Relaxed structures: amorphous Fe44P25Co17Si14

A learned potential made each cell by melting and quenching, and DFT then relaxed it at 0 K.

A cell of the glass, with its volume free (17 Co, 44 Fe, 25 P and 14 Si atoms), relaxed in r2SCAN:
100
Lattice="10.5188 0 0 0 10.5188 0 0 0 10.5188" pbc="T T T"
Co 9.597 8.945 0.035
Fe 7.469 0.102 0.262
Si 3.731 2.821 0.344
P 9.024 5.452 0.329
Co 5.918 6.82 0.422
Si 2.664 6.184 0.511
Fe 5.932 4.027 0.584
Fe 5.249 1.088 0.928
Fe 0.421 6.45 0.964
P 4.127 7.875 1.097
Fe 0.548 2.385 1.163
Co 3.346 9.859 1.415
P 8.539 2.234 1.492
Fe 2.158 4.213 1.498
Fe 8.414 7.039 1.574
Si 0.998 9.589 1.554
Co 9.688 0.391 1.684
Si 5.991 9.429 2.13
Fe 2.727 1.6 2.177
Fe 8.417 4.342 2.165
P 6.536 5.953 2.24
P 0.114 4.381 2.344
Co 4.249 5.976 2.289
Fe 2.186 7.828 2.481
Fe 7.271 0.815 2.608
Si 5.575 2.439 2.633
Si 8.471 9.227 2.673
P 10.316 7.419 2.827
Si 0.607 1.1 3.221
Fe 4.674 0.421 3.293
Fe 1.293 5.825 3.543
Co 5.979 4.337 3.563
P 3.565 4.425 3.649
Co 7.018 7.671 3.608
Fe 4.4 8.406 3.599
Si 2.537 10.006 3.626
Fe 0.227 9.364 3.739
Si 7.88 2.837 3.786
Fe 1.722 3.145 3.981
Si 8.114 5.683 4.028
Co 9.866 4.253 4.394
Co 6.609 9.997 4.546
Fe 8.834 0.48 4.574
P 2.867 7.088 4.605
Si 3.406 1.683 4.696
Fe 4.917 6.134 4.839
Fe 6.026 1.821 4.891
Co 9.623 7.147 4.855
P 10.234 2.271 5.08
P 5.928 8.206 5.41
Fe 1.239 0.661 5.536
Fe 4.436 3.539 5.606
Co 2.613 5.131 5.6
P 0.557 5.688 5.74
Fe 2.096 8.885 5.729
Fe 4.284 10.144 5.666
P 6.474 4.138 5.923
P 10.289 9.16 5.883
Fe 7.005 6.362 5.98
Co 8.225 2.694 6.078
Fe 8.092 8.766 6.244
Fe 9.068 5.146 6.481
Si 7.16 0.604 6.584
Fe 4.132 7.76 6.586
Fe 0.742 3.499 6.81
Fe 9.625 0.606 6.965
Si 4.36 1.649 6.968
Co 4.804 5.498 7.234
Fe 0.065 7.304 7.224
P 3.167 3.878 7.346
P 8.439 6.922 7.638
P 1.239 1.17 7.722
Co 3.008 10.397 7.822
Fe 1.869 5.771 7.924
P 2.224 8.14 7.897
P 9.101 3.412 7.974
Fe 7.316 4.853 8.138
P 5.038 9.078 8.114
Fe 0.414 9.544 8.31
Co 5.26 3.274 8.379
Fe 6.448 7.368 8.442
Fe 7.561 9.591 8.459
Fe 5.559 0.602 8.618
Co 8.046 1.577 8.56
Co 2.715 2.297 8.783
Fe 10.136 5.187 9.016
Fe 0.041 2.373 9.139
Fe 3.914 7.183 9.183
P 5.498 5.443 9.365
Fe 3.44 4.606 9.513
P 0.098 7.418 9.452
P 9.52 0.418 9.697
P 6.457 2.162 9.927
P 1.33 4.006 9.887
Si 3.585 0.468 9.999
Fe 1.257 0.412 10.205
Fe 8.31 3.497 10.186
Fe 2.019 8.399 10.265
P 7.54 8.17 10.379
Fe 5.456 9.221 10.355

A cell of the glass, with its volume free (17 Co, 44 Fe, 25 P and 14 Si atoms), relaxed in r2SCAN:
100
Lattice="10.4988 0 0 0 10.4988 0 0 0 10.4988" pbc="T T T"
Fe 10.326 7.128 0.059
Fe 7.949 6.199 0.307
Fe 3.007 6.636 0.339
Co 1.602 8.91 0.281
Fe 6.021 3.902 0.404
Fe 1.765 2.55 0.476
Fe 8.462 8.813 0.618
P 8.823 0.491 0.728
P 6.44 7.983 0.831
P 1.44 5.245 0.936
Fe 5.413 1.705 1.081
Fe 3.644 4.164 1.275
Si 10.025 3.271 1.357
P 1.657 0.418 1.506
Fe 7.785 2.346 1.609
Fe 5.38 6.088 1.561
P 4.775 10.11 1.575
Co 10.274 9.916 2.024
Fe 9.942 5.58 2.055
Si 7.731 4.685 2.192
Co 1.211 7.5 2.226
P 9.52 7.777 2.229
Fe 7.309 10.273 2.313
Fe 3.383 1.69 2.431
P 3.394 7.274 2.428
Fe 1.489 3.74 2.726
Co 7.513 7.087 2.685
Fe 2.94 9.473 2.729
Co 5.317 8.315 2.756
Co 5.748 3.722 2.925
Si 9.173 1.026 3.337
P 6.618 1.854 3.418
Co 9.455 3.374 3.449
P 3.63 3.705 3.499
Fe 5.226 0.193 3.614
Co 1.19 0.774 3.733
Fe 4.445 5.872 3.81
Si 0.744 5.777 3.894
P 0.858 9.049 3.861
Co 8.963 9.012 3.995
Fe 8.84 5.794 4.246
P 6.762 9.111 4.293
Si 6.607 5.256 4.39
Si 3.339 0.705 4.636
P 0.874 2.828 4.599
Fe 2.255 7.365 4.684
Si 4.096 8.726 4.665
Co 7.399 0.568 5.023
Fe 7.414 3.222 5.143
Fe 2.369 4.684 5.061
Fe 5.909 7.303 5.156
Co 4.82 3.772 5.44
Fe 9.69 1.727 5.471
P 9.204 7.568 5.548
Si 9.498 4.109 5.669
P 3.893 6.085 5.928
Fe 0.011 9.864 5.864
Fe 1.756 1.095 6.18
Fe 0.217 6.023 6.203
Fe 5.181 10.106 6.165
Si 5.864 1.837 6.363
P 3.123 2.876 6.392
Fe 7.637 8.856 6.507
Fe 7.909 6.007 6.575
P 1.377 7.968 6.63
P 8.569 0.347 6.787
Fe 0.935 3.413 6.764
Fe 3.708 8.208 7.048
P 6.778 3.966 7.104
P 3.438 0.119 7.323
Si 2.066 5.281 7.328
Si 5.996 7.167 7.402
Fe 9.837 7.966 7.687
Fe 10.382 1.225 7.774
Co 9.029 3.97 7.883
Fe 4.702 3.621 8.051
Co 3.991 6.049 8.094
Fe 1.639 9.639 8.124
Si 6.045 9.531 8.188
Fe 2.506 1.885 8.424
Co 5.097 1.157 8.532
P 9.166 6.055 8.628
Co 1.557 7.048 8.657
Fe 6.67 5.413 8.767
P 0.575 3.075 8.882
Fe 7.756 7.951 8.971
Fe 8.47 10.376 8.963
Co 2.401 4.466 9.43
P 3.228 8.447 9.426
Co 5.232 7.647 9.515
P 10.27 9.104 9.508
Si 7.011 1.737 9.761
Fe 0.669 0.621 9.971
Fe 9.365 2.199 9.972
P 3.955 2.57 10.016
Si 8.075 3.989 10.039
Fe 10.295 4.73 10.047
P 4.679 5.387 9.967
Fe 3.416 0.244 10.294
Fe 6.269 10.01 10.365

A cell of the glass, with its volume free (17 Co, 44 Fe, 25 P and 14 Si atoms), relaxed in r2SCAN:
100
Lattice="10.5355 0 0 0 10.5355 0 0 0 10.5355" pbc="T T T"
Fe 5.79 8.419 0.309
Co 4.363 2.925 0.624
Si 6.402 4.031 0.602
Fe 2.53 4.901 0.582
Co 2.976 7.858 0.648
P 9.129 4.436 0.732
Fe 9.487 6.77 0.82
P 2.173 2.359 0.923
P 8.992 1.124 1.02
Fe 6.967 6.315 1.047
Co 9.762 9.661 0.978
P 1.208 6.782 1.105
Si 7.897 8.499 1.293
P 2.591 9.875 1.278
Fe 6.581 1.805 1.536
P 5.784 10.141 1.719
P 4.64 7.235 1.799
Fe 0.501 4.776 1.923
Fe 4.687 5.019 1.976
Fe 4.007 0.896 2.083
Fe 8.719 2.866 2.349
Co 1.12 8.61 2.376
Co 1.429 0.774 2.508
Fe 2.724 3.213 2.838
Fe 7.938 10.502 2.758
P 4.937 2.798 2.864
Fe 8.716 5.491 2.857
Co 6.394 8.309 2.949
Si 0.34 2.807 3.107
Co 9.128 8.196 3.124
Si 2.695 5.471 3.192
Si 6.379 5.954 3.234
P 10.244 10.048 3.203
Si 0.249 6.708 3.356
Fe 6.905 3.738 3.667
Co 4.441 6.875 3.903
Fe 5.268 0.083 4.035
Si 2.881 0.335 4.122
P 7.454 1.66 4.111
Fe 9.608 1.257 4.437
Fe 4.601 4.391 4.422
Fe 0.735 4.77 4.599
Co 2.061 7.045 4.724
P 7.641 8.604 4.725
P 3.643 8.679 4.704
Co 1.514 2.147 4.83
Si 8.824 4.633 4.963
Fe 9.13 6.9 5.34
P 3.357 2.977 5.44
Co 9.697 9.438 5.409
Fe 5.601 2.145 5.508
Fe 6.59 6.362 5.511
Co 5.575 8.676 5.622
Fe 7.426 0.07 5.746
Co 1.916 9.354 5.704
P 2.963 5.383 5.806
P 0.664 0.527 5.916
Si 10.292 3.064 5.996
P 0.545 7.797 6.023
Fe 7.965 2.797 6.081
P 6.063 4.232 6.176
Fe 3.162 1.01 6.449
P 5.306 0.207 6.617
Fe 0.228 5.673 6.945
Co 9.399 1.034 7.027
Fe 1.832 3.667 6.983
Fe 7.623 8.068 6.952
Fe 8.152 5.323 7.136
Si 4.955 7.196 7.183
Fe 3.695 9.236 7.439
Fe 4.542 2.641 7.772
Fe 9.926 8.261 7.816
P 8.201 10 7.936
Co 1.175 10.281 7.885
Co 6.797 1.233 8.042
Fe 5.673 5.229 8.102
Fe 3.032 5.57 8.115
Fe 9.573 3.617 8.184
Si 7.126 3.433 8.286
Si 0.644 1.948 8.37
Fe 5.954 9.268 8.4
P 3.005 0.687 8.673
P 9.59 6.343 8.866
P 3.143 7.692 9.027
Si 1.017 4.663 9.089
Fe 2.601 2.884 9.226
P 6.402 6.998 9.17
Fe 9.556 0.589 9.41
P 4.324 4.3 9.513
Fe 1.109 6.975 9.48
Fe 7.859 5.23 9.633
Fe 8.25 8.231 9.555
P 0.388 9.138 9.698
Si 5.364 1.336 9.846
Fe 4.087 9.845 10.043
Fe 8.143 2.629 10.21
Co 4.572 6.316 10.215
Fe 1.427 0.57 10.314
Fe 7.306 10.46 10.348
Fe 0.223 2.984 10.505

A cell of the glass, with its volume free (17 Co, 44 Fe, 25 P and 14 Si atoms), relaxed in r2SCAN:
100
Lattice="10.5151 0 0 0 10.5151 0 0 0 10.5151" pbc="T T T"
Co 6.809 5.714 0.015
P 8.431 4.128 0.114
Co 0.872 10.311 0.123
Fe 4.857 3.572 0.229
Fe 9.336 6.302 0.21
Fe 0.094 2.342 0.406
Co 2.932 6.845 0.423
P 4.676 5.69 0.587
Fe 5.442 9.957 0.745
Fe 7.365 8.231 1.134
P 0.015 8.216 1.183
Fe 3.105 0.472 1.329
Co 8.154 2.254 1.449
Si 7.39 0.135 1.78
P 3.962 2.364 1.843
P 1.087 3.757 1.839
Co 0.935 6.257 1.875
Fe 5.051 7.684 1.88
Co 9.582 10.068 1.913
P 6.142 3.039 2.014
P 7.658 6.058 1.999
Fe 2.041 8.714 2
Fe 3.138 4.512 2.073
Co 9.578 4.567 2.157
P 1.102 0.428 2.316
Fe 5.705 5.119 2.456
P 2.913 6.727 2.616
Fe 9.236 7.384 2.762
P 4.335 9.966 2.777
Fe 10.337 2.154 2.977
Co 2.255 2.203 3.155
P 8.447 3.197 3.392
Co 6.383 9.592 3.507
P 10.429 5.795 3.834
P 8.589 9.229 3.841
Fe 8.275 0.928 3.882
Fe 6.396 7.093 3.899
Fe 4.739 3.02 3.966
Fe 4.032 8.164 4.022
Fe 2.374 10.203 3.988
Fe 8.03 5.281 4.087
Si 2.332 4.084 4.345
Fe 3.968 5.701 4.251
Fe 1.577 7.372 4.317
P 6.253 1.4 4.53
Co 4.638 0.107 4.94
P 5.938 4.931 4.935
P 0.725 9.197 5.041
Si 3.1 1.695 5.271
Fe 7.326 3.165 5.282
P 9.76 1.581 5.372
Fe 9.486 7.307 5.375
Co 1.09 2.627 5.529
Si 5.711 8.635 5.537
Fe 0.808 5.256 5.721
Fe 9.412 9.863 5.928
P 2.548 6.52 6.12
Co 6.954 10.472 6.117
P 9.025 5.12 6.163
Fe 7.21 6.528 6.329
Fe 3.27 8.764 6.261
Fe 1.337 0.348 6.435
Fe 4.731 6.625 6.357
Fe 5.187 2.063 6.618
Fe 3.263 4.229 6.615
P 8.072 8.476 6.916
Fe 9.425 3.103 6.98
Fe 0.983 8.049 6.968
Co 5.779 4.468 7.107
Si 4.436 10.473 7.384
Si 8.812 0.914 7.514
P 7.226 2.946 7.545
Si 1.092 3.706 7.487
Fe 2.744 1.96 7.633
Co 5.954 8.599 7.715
Co 1.715 5.836 8.122
Fe 6.496 0.755 8.267
P 6.165 6.229 8.313
Si 10.008 6.682 8.316
Si 0.009 9.751 8.296
Fe 8.184 4.953 8.383
Si 3.226 7.737 8.419
P 4.416 3.364 8.48
Co 2.378 10.038 8.471
Fe 0.414 1.617 8.56
Fe 4.182 5.552 8.922
Fe 7.868 7.419 8.901
Fe 8.356 2.346 9.322
Fe 10.296 4.252 9.289
Co 4.352 1.353 9.443
Fe 2.284 3.694 9.638
Fe 1.075 7.987 9.569
Si 7.031 9.444 9.595
P 2.212 1.331 9.917
Fe 5.222 7.752 9.9
Fe 9.31 8.83 10.029
P 1.121 5.796 10.232
Si 9.196 0.533 10.27
Si 3.261 9.133 10.437
Si 6.407 1.602 10.491
